Relaxed point defects in Sc4Ti3O12 (P-1)

Each is one defect in a periodic cell, named by the atoms that it adds and removes. Nearby atoms may have rearranged, and its site needn't be the most stable one. Unless it was free, the lattice is the bulk crystal's, which may come from another functional.

One O vacancy (O71Sc24Ti18, net moment 2 μB), relaxed in HSE06:
113
Lattice="-6.7605 5.9467 0.0112 2.0708 2.3168 -11.649 -10.8172 -5.948 0.046" pbc="T T T"
O -9.349 -2.62 -11.235
O -4.417 3.339 -11.229
O -2.318 4.786 -11.208
O -7.334 -1.128 -11.129
O -10.297 3.111 -11.133
O -8.312 4.835 -11.141
Sc -0.454 3.926 -10.991
Sc -12.208 4.003 -10.964
Sc -6.382 3.953 -10.997
Ti -5.332 7.097 -10.674
Ti -4.367 1.186 -10.619
O -0.406 1.636 -10.6
O -12.398 1.625 -10.454
O -6.208 1.569 -10.497
Ti -10.557 1.216 -10.197
O -4.221 -0.511 -9.791
O -5.168 5.479 -9.8
O -10.153 -0.561 -9.714
Sc -8.299 -1.763 -9.488
Sc -9.178 4.169 -9.461
Sc -3.342 4.193 -9.508
O -9.005 1.958 -9.351
O -14.95 2 -9.323
O -3.209 1.993 -9.321
O -7.053 3.643 -9.055
O -1.196 3.614 -9.053
O -6.173 -2.293 -9.01
Ti -13.211 1.735 -8.608
Ti -7.198 1.759 -8.557
Ti -1.368 1.762 -8.568
O -13.364 -0.169 -8.29
O -11.269 1.331 -8.29
O -7.585 -0.18 -8.233
O -8.471 5.758 -8.194
O 0.34 1.349 -8.112
O -5.514 1.313 -8.027
Sc -11.127 -0.762 -7.905
Sc -5.253 -0.746 -7.941
Sc -6.128 5.228 -7.922
O -9.309 -1.949 -7.653
O -10.229 4.006 -7.663
O -4.39 4.041 -7.734
O -7.855 2.129 -6.862
O -2 2.123 -6.872
Sc -4.105 2.251 -6.888
Sc -9.118 -3.785 -6.774
O -13.775 1.981 -6.85
Sc -9.963 2.175 -6.848
Ti -8.222 -0.808 -6.495
Ti -14.048 -0.608 -6.398
Ti -9.135 5.206 -6.442
O -6.293 -1.312 -6.28
O -9.85 0.148 -6.312
O -3.998 0.157 -6.307
O -5.029 6.122 -6.281
O -12.059 -1.298 -6.181
O -7.174 4.652 -6.241
O -9.228 3.615 -5.38
O -3.373 3.606 -5.369
O -10.639 -3.784 -5.267
O -8.408 -2.338 -5.343
O -11.368 2.121 -5.32
O -5.636 2.156 -5.34
Ti -7.249 3.063 -5.173
Ti -1.451 3.085 -5.194
Ti -13.173 2.925 -5.131
Sc -5.498 0.07 -4.817
O -7.627 0.206 -4.815
O -1.81 0.202 -4.78
Sc -11.328 0.142 -4.73
Sc -6.459 6.087 -4.744
O -13.421 0.299 -4.637
O -6.176 4.238 -3.961
O -11.155 -1.706 -3.9
O -5.238 -1.701 -3.924
Sc -10.251 3.041 -3.689
Sc -4.398 3.036 -3.7
Sc -9.39 -2.868 -3.627
O -4.158 0.963 -3.559
O -15.868 1.022 -3.479
O -9.975 0.978 -3.421
O -7.93 2.497 -3.437
O -2.121 2.498 -3.408
O -7.029 -3.467 -3.225
Ti -8.209 0.523 -3.165
Ti -2.456 0.533 -3.043
Ti -14.152 0.623 -2.959
O -8.44 -1.298 -2.557
O -9.334 4.625 -2.572
O -14.335 -1.344 -2.524
O -0.566 0.354 -2.355
O -6.492 0.371 -2.288
Sc -12.287 -1.898 -2.182
Sc -6.283 -1.807 -2.148
O -12.285 0.236 -2.118
Sc -7.201 4.083 -2.14
O -5.409 2.815 -1.849
O -11.249 2.86 -1.827
O -10.411 -3.023 -1.736
O -3.302 0.805 -1.132
Ti -10.202 -4.8 -1.01
O -15.086 0.752 -1.042
Ti -5.211 1.171 -0.998
Ti -11.209 1.237 -0.948
O -9.631 0.373 -0.755
Sc -9.067 -1.717 -0.559
Sc -3.309 -1.674 -0.617
Sc -15.024 -1.64 -0.567
O -8.163 3.428 -0.48
O -6.147 4.979 -0.454
O -7.205 -2.451 -0.448
O -5.202 -0.902 -0.432
O -12.889 -2.034 -0.27

N in place of one O atom (NO71Sc24Ti18, charge -1), loosely relaxed in r2SCAN:
114
Lattice="-6.7786 5.9591 0.0044 2.0644 2.3214 -11.6614 -10.8446 -5.9587 0.0354" pbc="T T T"
O -9.435 -2.71 -11.151
O -7.41 -1.183 -11.18
O -10.331 3.262 -11.207
O -4.457 3.266 -11.214
O -8.308 4.749 -11.197
O -2.437 4.762 -11.213
Sc -12.229 4.041 -11.014
Sc -6.353 4.021 -11.025
Sc -0.473 4.048 -11.046
Ti -10.342 1.203 -10.616
Ti -4.469 1.216 -10.632
Ti -5.389 7.173 -10.632
O -12.236 1.549 -10.479
O -6.372 1.589 -10.529
O -0.522 1.56 -10.549
O -10.124 -0.479 -9.765
O -4.24 -0.472 -9.777
O -5.155 5.471 -9.794
Sc -8.344 -1.789 -9.486
Sc -9.249 4.185 -9.498
Sc -3.372 4.2 -9.497
O -14.976 1.998 -9.256
O -9.107 2.012 -9.285
O -3.236 2.018 -9.291
O -1.196 3.668 -9.069
O -6.175 -2.292 -9.046
O -7.081 3.665 -9.049
Ti -13.119 1.773 -8.602
Ti -7.251 1.786 -8.618
Ti -1.374 1.784 -8.647
O -13.449 -0.178 -8.184
O -7.59 -0.185 -8.217
O -8.5 5.776 -8.229
O -11.387 1.345 -8.066
O -5.523 1.334 -8.106
O 0.36 1.341 -8.14
Sc -6.16 5.235 -7.952
Sc -11.155 -0.712 -7.927
Sc -5.285 -0.722 -7.945
O -9.376 -1.921 -7.659
O -10.281 4.037 -7.667
O -4.421 4.028 -7.697
Sc -9.073 -3.779 -6.891
O -7.872 2.111 -6.855
O -1.999 2.102 -6.878
Sc -9.979 2.188 -6.879
Sc -4.103 2.2 -6.926
O -13.748 2.13 -6.845
Ti -8.267 -0.731 -6.453
Ti -9.172 5.237 -6.47
Ti -14.113 -0.693 -6.374
O -9.903 0.161 -6.272
O -4.037 0.163 -6.295
O -7.192 4.661 -6.255
O -4.955 6.116 -6.317
O -12.133 -1.32 -6.23
O -6.282 -1.296 -6.237
O -8.378 -2.345 -5.377
O -5.652 2.158 -5.357
O -9.278 3.617 -5.382
O -3.4 3.611 -5.4
O -10.625 -3.806 -5.349
O -11.521 2.164 -5.331
Ti -6.397 -2.929 -5.153
Ti -7.293 3.049 -5.173
Ti -1.416 3.032 -5.199
O -13.547 0.231 -4.819
O -7.682 0.214 -4.772
O -1.818 0.209 -4.791
Sc -11.481 0.132 -4.697
Sc -5.575 0.132 -4.739
Sc -6.482 6.088 -4.749
O -11.153 -1.73 -3.953
O -5.281 -1.716 -3.953
O -6.185 4.235 -3.972
Sc -9.379 -2.926 -3.675
Sc -10.285 3.04 -3.678
Sc -4.404 3.034 -3.697
O -15.907 0.99 -3.574
O -10.033 0.989 -3.533
O -4.164 0.98 -3.544
O -7.063 -3.45 -3.394
O -7.972 2.511 -3.406
O -2.085 2.493 -3.424
Ti -8.307 0.541 -3.011
Ti -2.427 0.539 -3.019
Ti -14.248 0.562 -2.83
O -14.338 -1.366 -2.591
O -8.479 -1.341 -2.58
O -9.397 4.615 -2.579
O -12.297 0.291 -2.358
O -0.57 0.296 -2.376
O -6.456 0.323 -2.333
Sc -12.18 -1.872 -2.121
Sc -6.317 -1.851 -2.128
Sc -7.223 4.099 -2.133
O -5.435 2.821 -1.859
O -10.402 -3.135 -1.84
O -11.319 2.802 -1.841
N -15.061 0.71 -1.088
O -9.2 0.738 -1.099
O -3.313 0.763 -1.112
Ti -10.161 -4.843 -0.979
Ti -11.104 1.1 -1.001
Ti -5.211 1.144 -0.992
Sc -9.212 -1.701 -0.606
Sc -3.346 -1.721 -0.613
Sc -15.083 -1.635 -0.608
O -13.136 -2.419 -0.415
O -7.254 -2.413 -0.42
O -11.105 -0.942 -0.401
O -5.229 -0.932 -0.416
O -8.175 3.513 -0.439
O -6.168 5 -0.412

N in place of one O atom (NO71Sc24Ti18, charge +1), loosely relaxed in r2SCAN:
114
Lattice="-6.7786 5.9591 0.0044 2.0644 2.3214 -11.6614 -10.8446 -5.9587 0.0354" pbc="T T T"
O -9.446 -2.698 -11.197
O -10.256 3.227 -11.183
O -4.463 3.287 -11.151
O -8.293 4.822 -11.204
O -7.417 -1.242 -11.145
Sc -6.336 4.146 -11.066
O -2.417 4.751 -11.143
Sc -0.508 3.942 -11.005
Sc -12.185 3.834 -10.858
Ti -5.353 7.233 -10.692
Ti -10.319 1.163 -10.648
O -6.322 1.412 -10.616
O -12.232 1.634 -10.577
O -0.487 1.616 -10.507
Ti -4.458 1.292 -10.345
O -4.306 -0.525 -9.866
O -10.124 -0.493 -9.756
O -5.151 5.529 -9.803
Sc -8.357 -1.78 -9.465
Sc -9.199 4.177 -9.526
Sc -3.382 4.245 -9.457
O -14.965 2.005 -9.313
O -9.077 1.979 -9.285
O -3.209 2.092 -9.175
O -7.043 3.646 -9.122
O -1.177 3.671 -9.017
O -6.194 -2.317 -8.941
Ti -13.145 1.771 -8.562
Ti -7.266 1.764 -8.63
Ti -1.313 1.799 -8.566
O -8.477 5.785 -8.254
O -13.46 -0.173 -8.174
O -7.562 -0.177 -8.212
O -5.443 1.35 -8.245
O -11.389 1.352 -8.123
O 0.381 1.354 -8.065
Sc -6.165 5.238 -7.965
Sc -11.139 -0.705 -7.914
Sc -5.277 -0.713 -7.947
O -10.259 4.054 -7.7
O -4.431 4.057 -7.662
O -9.365 -1.908 -7.638
O -7.834 2.108 -6.887
Sc -9.969 2.194 -6.917
Sc -4.086 2.203 -6.915
Sc -9.089 -3.746 -6.815
O -13.768 2.103 -6.824
O -1.978 2.091 -6.815
Ti -9.168 5.233 -6.489
Ti -14.134 -0.702 -6.394
Ti -8.256 -0.707 -6.435
O -9.896 0.187 -6.28
O -4.036 0.169 -6.313
O -7.189 4.669 -6.266
O -4.942 6.132 -6.278
O -12.142 -1.298 -6.214
O -6.273 -1.267 -6.236
O -8.382 -2.305 -5.364
O -11.501 2.174 -5.356
O -5.645 2.165 -5.365
O -9.261 3.608 -5.409
O -3.406 3.634 -5.383
O -10.61 -3.794 -5.286
Ti -6.366 -2.902 -5.201
Ti -7.28 3.053 -5.165
Ti -1.415 3.068 -5.154
O -13.53 0.237 -4.792
O -1.829 0.198 -4.784
Sc -6.488 6.093 -4.764
Sc -11.442 0.139 -4.71
Sc -5.567 0.142 -4.72
O -7.674 0.227 -4.746
O -6.183 4.241 -3.972
O -11.143 -1.717 -3.935
O -5.282 -1.716 -3.937
Sc -9.352 -2.94 -3.651
Sc -10.263 3.043 -3.692
Sc -4.399 3.054 -3.672
O -7.075 -3.444 -3.516
O -15.947 0.924 -3.49
O -10.015 0.985 -3.528
O -4.171 1.016 -3.538
O -7.958 2.521 -3.394
O -2.142 2.546 -3.404
Ti -2.441 0.514 -3.057
Ti -8.311 0.544 -2.99
Ti -14.175 0.558 -2.995
O -9.411 4.621 -2.589
O -14.417 -1.27 -2.458
O -8.464 -1.345 -2.512
O -12.276 0.303 -2.364
O -6.429 0.276 -2.313
O -0.648 0.35 -2.344
Sc -6.331 -1.972 -2.163
Sc -7.221 4.161 -2.156
Sc -12.203 -1.849 -2.113
O -11.303 2.805 -1.863
O -10.453 -3.128 -1.844
O -5.465 2.787 -1.814
N -14.849 1.38 -1.241
O -9.188 0.798 -1.087
Ti -10.181 -4.762 -0.989
O -3.496 0.588 -1.026
Ti -11.079 1.125 -1.01
Ti -5.326 1.095 -0.985
O -7.492 -3.279 -0.919
Sc -9.24 -1.785 -0.59
Sc -3.424 -1.636 -0.595
Sc -15.085 -1.848 -0.521
O -6.007 5.148 -0.515
O -13.114 -2.493 -0.404
O -11.085 -0.977 -0.418
O -8.154 3.654 -0.44
O -5.51 -1.198 -0.291

N in place of one O atom (NO71Sc24Ti18, charge +3), loosely relaxed in r2SCAN:
114
Lattice="-6.7786 5.9591 0.0044 2.0644 2.3214 -11.6614 -10.8446 -5.9587 0.0354" pbc="T T T"
O -7.411 -1.311 -11.242
O -4.442 3.237 -11.213
O -10.271 3.371 -11.183
O -2.427 4.712 -11.156
O -8.197 4.819 -11.193
O -9.497 -2.91 -11.095
Sc -0.531 3.924 -10.983
Sc -6.318 3.994 -10.977
Sc -12.168 4.058 -10.906
O -12.178 1.692 -10.72
Ti -4.479 1.189 -10.649
Ti -10.303 1.224 -10.542
O -6.367 1.585 -10.523
O -0.738 1.6 -10.462
Ti -5.632 7.16 -10.222
O -10.099 -0.526 -9.806
O -4.267 -0.484 -9.765
O -5.185 5.384 -9.731
Sc -8.31 -1.797 -9.474
Sc -9.196 4.225 -9.484
Sc -3.392 4.166 -9.473
O -14.913 1.964 -9.339
O -9.122 2.035 -9.24
O -3.273 1.987 -9.233
O -6.159 -2.297 -9.021
O -7.08 3.647 -9.037
O -1.234 3.654 -8.996
Ti -13.138 1.779 -8.57
Ti -7.22 1.76 -8.592
Ti -1.486 1.766 -8.617
O 0.45 1.316 -8.313
O -13.491 -0.181 -8.21
O -7.582 -0.198 -8.235
O -11.379 1.311 -8.224
O -8.46 5.774 -8.172
O -5.518 1.341 -8.055
Sc -11.135 -0.746 -7.962
Sc -5.262 -0.714 -7.907
Sc -6.187 5.182 -7.901
O -9.357 -1.954 -7.665
O -10.271 4.056 -7.677
O -4.402 4.018 -7.633
Sc -9.967 2.186 -6.975
O -13.769 2.113 -6.861
Sc -9.101 -3.788 -6.837
O -7.864 2.091 -6.848
O -1.961 2.069 -6.805
Sc -4.103 2.17 -6.838
Ti -14.139 -0.747 -6.468
Ti -8.251 -0.739 -6.465
Ti -9.188 5.206 -6.424
O -12.159 -1.31 -6.258
O -9.9 0.165 -6.341
O -4.961 6.113 -6.259
O -6.296 -1.295 -6.231
O -4.047 0.143 -6.246
O -7.195 4.64 -6.204
O -8.375 -2.346 -5.367
O -11.532 2.16 -5.391
O -9.286 3.571 -5.395
O -3.386 3.625 -5.369
O -5.65 2.166 -5.326
O -10.569 -3.847 -5.241
Ti -6.378 -2.912 -5.166
Ti -7.312 3.005 -5.17
Ti -1.424 3.048 -5.164
Sc -11.369 0.123 -4.83
O -7.702 0.226 -4.774
O -1.833 0.168 -4.762
O -13.51 0.25 -4.838
Sc -5.603 0.134 -4.7
Sc -6.533 6.054 -4.732
O -11.152 -1.704 -3.974
O -5.302 -1.743 -3.951
O -6.187 4.248 -3.937
Sc -9.383 -2.862 -3.657
Sc -10.298 3.028 -3.696
Sc -4.419 3.079 -3.665
O -10.034 0.978 -3.558
O -4.223 1.028 -3.486
O -7.095 -3.486 -3.398
O -7.966 2.506 -3.37
O -2.096 2.492 -3.438
O -15.923 0.862 -3.239
Ti -13.916 0.505 -3.086
Ti -8.326 0.543 -3.015
Ti -2.507 0.531 -3.03
O -8.482 -1.34 -2.556
O -9.391 4.584 -2.592
O -14.254 -1.325 -2.544
O -12.255 0.343 -2.314
O -6.449 0.293 -2.346
O -0.713 0.38 -2.308
Sc -7.262 4.096 -2.179
Sc -6.323 -1.881 -2.113
Sc -12.191 -1.849 -2.115
O -10.465 -3.015 -1.857
N -15.591 0.811 -1.826
O -11.303 2.813 -1.826
O -5.471 2.839 -1.785
O -16.211 -0.288 -1.169
O -3.366 0.663 -1.089
O -9.171 0.764 -1.082
Ti -5.252 1.075 -1.026
Ti -10.545 -4.642 -0.939
Ti -11.039 1.194 -0.928
Sc -14.964 -1.905 -0.551
Sc -9.226 -1.682 -0.587
Sc -3.313 -1.632 -0.618
O -13.095 -2.642 -0.482
O -7.291 -2.467 -0.411
O -5.26 -0.983 -0.415
O -11.138 -0.935 -0.331
O -7.968 3.894 -0.294

N in place of one O atom (NO71Sc24Ti18, atomic moments summing to 0.7 μB), loosely relaxed in r2SCAN:
114
Lattice="-6.7786 5.9591 0.0044 2.0644 2.3214 -11.6614 -10.8446 -5.9587 0.0354" pbc="T T T"
O -9.454 -2.706 -11.161
O -7.413 -1.192 -11.175
O -10.332 3.286 -11.205
O -4.456 3.265 -11.216
O -8.306 4.754 -11.197
O -2.444 4.76 -11.213
Sc -6.354 4.019 -11.017
Sc -0.492 4.041 -11.039
Sc -12.224 4.075 -10.988
Ti -10.371 1.227 -10.623
Ti -4.475 1.223 -10.63
O -12.278 1.66 -10.601
Ti -5.391 7.156 -10.623
O -6.375 1.598 -10.527
O -0.521 1.56 -10.54
O -10.14 -0.474 -9.778
O -4.252 -0.471 -9.777
O -5.158 5.467 -9.785
Sc -8.36 -1.768 -9.483
Sc -9.25 4.19 -9.494
Sc -3.373 4.193 -9.503
O -14.986 2.009 -9.263
O -9.107 2.021 -9.294
O -3.244 2.017 -9.281
O -1.208 3.666 -9.07
O -6.182 -2.276 -9.031
O -7.08 3.674 -9.041
Ti -13.144 1.806 -8.61
Ti -7.258 1.792 -8.618
Ti -1.375 1.779 -8.641
O -13.456 -0.178 -8.199
O -7.604 -0.178 -8.217
O -11.389 1.355 -8.162
O -8.496 5.777 -8.224
O -5.528 1.342 -8.101
O 0.361 1.34 -8.128
Sc -11.169 -0.706 -7.947
Sc -5.282 -0.708 -7.937
Sc -6.177 5.243 -7.941
O -9.388 -1.919 -7.655
O -10.287 4.047 -7.669
O -4.41 4.044 -7.677
Sc -9.079 -3.775 -6.88
O -13.743 2.122 -6.855
O -7.882 2.119 -6.857
O -1.985 2.103 -6.87
Sc -9.99 2.19 -6.912
Sc -4.098 2.189 -6.923
Ti -8.276 -0.73 -6.46
Ti -9.171 5.236 -6.461
Ti -14.132 -0.725 -6.428
O -9.921 0.171 -6.296
O -4.035 0.168 -6.287
O -4.939 6.123 -6.279
O -12.149 -1.304 -6.235
O -6.292 -1.284 -6.239
O -7.188 4.674 -6.238
O -8.376 -2.347 -5.377
O -11.527 2.158 -5.354
O -5.658 2.158 -5.361
O -9.283 3.613 -5.391
O -3.395 3.602 -5.403
O -10.61 -3.814 -5.315
Ti -6.389 -2.912 -5.158
Ti -7.3 3.05 -5.178
Ti -1.412 3.038 -5.193
O -13.55 0.21 -4.788
O -7.701 0.211 -4.773
O -1.814 0.2 -4.782
Sc -11.451 0.128 -4.73
Sc -5.59 0.135 -4.739
Sc -6.48 6.093 -4.706
O -11.151 -1.724 -3.952
O -5.277 -1.715 -3.962
O -6.183 4.233 -3.963
Sc -9.369 -2.919 -3.658
Sc -10.283 3.038 -3.685
Sc -4.415 3.028 -3.712
O -15.894 0.99 -3.451
O -10.042 0.984 -3.534
O -4.171 0.977 -3.546
O -7.047 -3.449 -3.41
O -7.978 2.507 -3.409
O -2.075 2.482 -3.426
Ti -14.129 0.502 -2.972
Ti -8.317 0.54 -3.013
Ti -2.445 0.538 -3.028
O -14.32 -1.387 -2.598
O -8.487 -1.344 -2.571
O -9.393 4.612 -2.579
O -0.573 0.296 -2.37
O -12.306 0.3 -2.341
O -6.457 0.314 -2.343
Sc -12.177 -1.886 -2.115
Sc -6.319 -1.86 -2.131
Sc -7.231 4.086 -2.132
O -5.443 2.806 -1.866
O -10.422 -3.14 -1.826
O -11.318 2.805 -1.843
N -15.09 0.722 -1.151
O -9.201 0.74 -1.093
O -3.324 0.748 -1.111
Ti -10.244 -4.85 -0.963
Ti -11.089 1.128 -0.977
Ti -5.224 1.115 -1.005
Sc -15.105 -1.718 -0.627
Sc -9.224 -1.694 -0.593
Sc -3.343 -1.708 -0.614
O -13.146 -2.425 -0.412
O -7.267 -2.409 -0.421
O -11.122 -0.934 -0.39
O -5.236 -0.938 -0.415
O -8.173 3.515 -0.432
O -6.163 5.004 -0.399

N in place of one O atom (NO71Sc24Ti18, charge +2, atomic moments summing to 0.8 μB), loosely relaxed in r2SCAN:
114
Lattice="-6.7786 5.9591 0.0044 2.0644 2.3214 -11.6614 -10.8446 -5.9587 0.0354" pbc="T T T"
O -9.481 -2.682 -11.205
O -7.382 -1.291 -11.155
O -10.284 3.24 -11.192
O -8.3 4.815 -11.213
O -4.469 3.278 -11.147
Sc -6.343 4.138 -11.068
O -2.438 4.763 -11.146
Sc -0.543 3.959 -11.001
Sc -12.21 3.839 -10.788
Ti -10.331 1.179 -10.634
O -6.327 1.394 -10.612
O -12.248 1.667 -10.601
Ti -5.372 7.205 -10.649
O -0.49 1.608 -10.499
Ti -4.461 1.291 -10.352
O -4.327 -0.536 -9.869
O -10.12 -0.49 -9.762
O -5.152 5.521 -9.795
Sc -8.36 -1.76 -9.453
Sc -9.201 4.178 -9.529
Sc -3.382 4.229 -9.46
O -14.969 2.023 -9.324
O -9.08 1.992 -9.292
O -3.208 2.079 -9.176
O -7.042 3.646 -9.125
O -1.189 3.671 -9.019
O -6.195 -2.312 -8.916
Ti -13.158 1.763 -8.554
Ti -7.261 1.766 -8.628
Ti -1.313 1.794 -8.562
O -8.467 5.78 -8.254
O -13.467 -0.173 -8.185
O -7.568 -0.172 -8.218
O -11.39 1.353 -8.152
O -5.442 1.357 -8.238
O 0.39 1.351 -8.07
Sc -6.176 5.236 -7.955
Sc -11.136 -0.708 -7.922
Sc -5.271 -0.701 -7.934
O -10.256 4.064 -7.702
O -4.427 4.056 -7.661
O -9.367 -1.91 -7.638
O -7.832 2.113 -6.887
Sc -9.968 2.199 -6.932
Sc -4.082 2.198 -6.909
Sc -9.092 -3.744 -6.806
O -13.769 2.106 -6.829
O -1.971 2.079 -6.809
Ti -9.163 5.236 -6.488
Ti -14.138 -0.722 -6.421
Ti -8.255 -0.708 -6.434
O -9.897 0.193 -6.293
O -4.031 0.173 -6.305
O -7.182 4.679 -6.252
O -4.932 6.13 -6.261
O -12.136 -1.315 -6.226
O -6.278 -1.253 -6.237
O -8.383 -2.3 -5.366
O -11.49 2.175 -5.37
O -5.645 2.17 -5.363
O -9.254 3.611 -5.413
O -3.4 3.63 -5.382
O -10.599 -3.8 -5.27
Ti -6.354 -2.898 -5.21
Ti -7.281 3.059 -5.169
Ti -1.412 3.061 -5.152
O -13.498 0.245 -4.838
O -1.812 0.202 -4.774
Sc -11.406 0.131 -4.742
Sc -5.577 0.15 -4.72
O -7.687 0.221 -4.736
Sc -6.465 6.099 -4.741
O -5.26 -1.706 -3.95
O -6.186 4.246 -3.959
O -11.14 -1.718 -3.927
Sc -10.254 3.04 -3.697
Sc -4.405 3.057 -3.675
Sc -9.351 -2.926 -3.645
O -7.049 -3.442 -3.538
O -10.021 0.975 -3.516
O -4.174 1.02 -3.536
O -15.928 0.946 -3.419
O -7.966 2.517 -3.39
O -2.138 2.54 -3.397
Ti -14.122 0.52 -3.095
Ti -2.458 0.518 -3.072
Ti -8.313 0.548 -2.985
O -9.409 4.624 -2.584
O -8.444 -1.361 -2.477
O -14.406 -1.272 -2.471
O -12.297 0.305 -2.359
O -6.422 0.282 -2.326
O -0.66 0.356 -2.317
Sc -6.307 -1.941 -2.194
Sc -7.233 4.149 -2.152
Sc -12.205 -1.858 -2.11
O -11.302 2.809 -1.87
O -10.431 -3.147 -1.819
O -5.472 2.792 -1.814
N -14.718 1.422 -1.316
O -9.195 0.789 -1.081
O -7.444 -3.336 -0.971
O -3.514 0.586 -1.012
Ti -11.084 1.14 -1.007
Ti -5.334 1.099 -0.985
Ti -10.292 -4.808 -0.941
Sc -9.267 -1.773 -0.579
Sc -3.428 -1.631 -0.595
Sc -15.097 -1.848 -0.532
O -6.01 5.163 -0.498
O -13.128 -2.485 -0.399
O -11.096 -0.971 -0.412
O -8.154 3.653 -0.429
O -5.526 -1.214 -0.295
